Relaxed structures from a DFT study of the Σ3 (22-1)/(001)[1-10] asymmetric tilt grain boundary in fcc Rh

They can include metastable forms and reference structures, such as a clean host or a free molecule. Learned potentials proposed many of the starting structures, and made any amorphous part.

One form of the boundary (Rh39), relaxed in r2SCAN:
39
Lattice="2.6874 0 0 0 8.0623 0.0025 -1.3437 1.7748 25.1359" pbc="T T T"
Rh 1.344 0 0
Rh 0 5.803 0.589
Rh 1.344 3.621 1.301
Rh 0 1.34 1.901
Rh 1.344 7.13 2.496
Rh 0 4.975 3.227
Rh 1.344 2.688 3.766
Rh 0 0.356 4.371
Rh 1.344 6.319 5.352
Rh 0 4.02 5.668
Rh 1.344 1.718 6.147
Rh 0 5.613 7.73
Rh 0 8.208 7.735
Rh 0 2.939 8.009
Rh 1.344 1.505 9.718
Rh 1.344 4.333 9.732
Rh 1.344 6.936 9.691
Rh 0 2.901 11.57
Rh 0 5.616 11.65
Rh 0 8.269 11.627
Rh 1.344 1.576 13.508
Rh 1.344 4.229 13.486
Rh 1.344 6.944 13.566
Rh 0 2.909 15.444
Rh 0 5.512 15.403
Rh 0 8.34 15.417
Rh 1.344 6.906 17.127
Rh 1.344 1.637 17.4
Rh 1.344 4.231 17.405
Rh 0 8.127 18.988
Rh 1.344 5.825 19.467
Rh 0 3.526 19.784
Rh 1.344 9.488 20.764
Rh 0 7.157 21.369
Rh 1.344 4.87 21.908
Rh 0 2.714 22.639
Rh 1.344 8.505 23.235
Rh 0 6.224 23.835
Rh 1.344 4.042 24.546

One form of the boundary (Rh42), relaxed in r2SCAN:
{"group": "P2_1/m", "cell": {"a": 8.062, "b": 2.687, "c": 27.23, "beta": 97.02}, "sites": [["Rh", "2e", 0.0044, 0.75, 0.0846], ["Rh", "2e", 0.0086, 0.75, 0.7474], ["Rh", "2e", 0.0348, 0.25, 0.3953], ["Rh", "2e", 0.0991, 0.25, 0.5343], ["Rh", "2e", 0.133, 0.75, 0.8446], ["Rh", "2e", 0.1408, 0.25, 0.0127], ["Rh", "2e", 0.1534, 0.75, 0.1811], ["Rh", "2e", 0.1608, 0.25, 0.6782], ["Rh", "2e", 0.172, 0.75, 0.3275], ["Rh", "2e", 0.2357, 0.75, 0.4635], ["Rh", "2e", 0.2769, 0.75, 0.9426], ["Rh", "2e", 0.2847, 0.25, 0.7733], ["Rh", "2e", 0.2901, 0.25, 0.105], ["Rh", "2e", 0.292, 0.75, 0.6058], ["Rh", "2e", 0.3129, 0.25, 0.2632], ["Rh", "2e", 0.3757, 0.25, 0.3942], ["Rh", "2e", 0.4138, 0.25, 0.874], ["Rh", "2e", 0.4302, 0.75, 0.0347], ["Rh", "2e", 0.4302, 0.25, 0.535], ["Rh", "2e", 0.4542, 0.25, 0.1919], ["Rh", "2e", 0.48, 0.25, 0.6768]]}
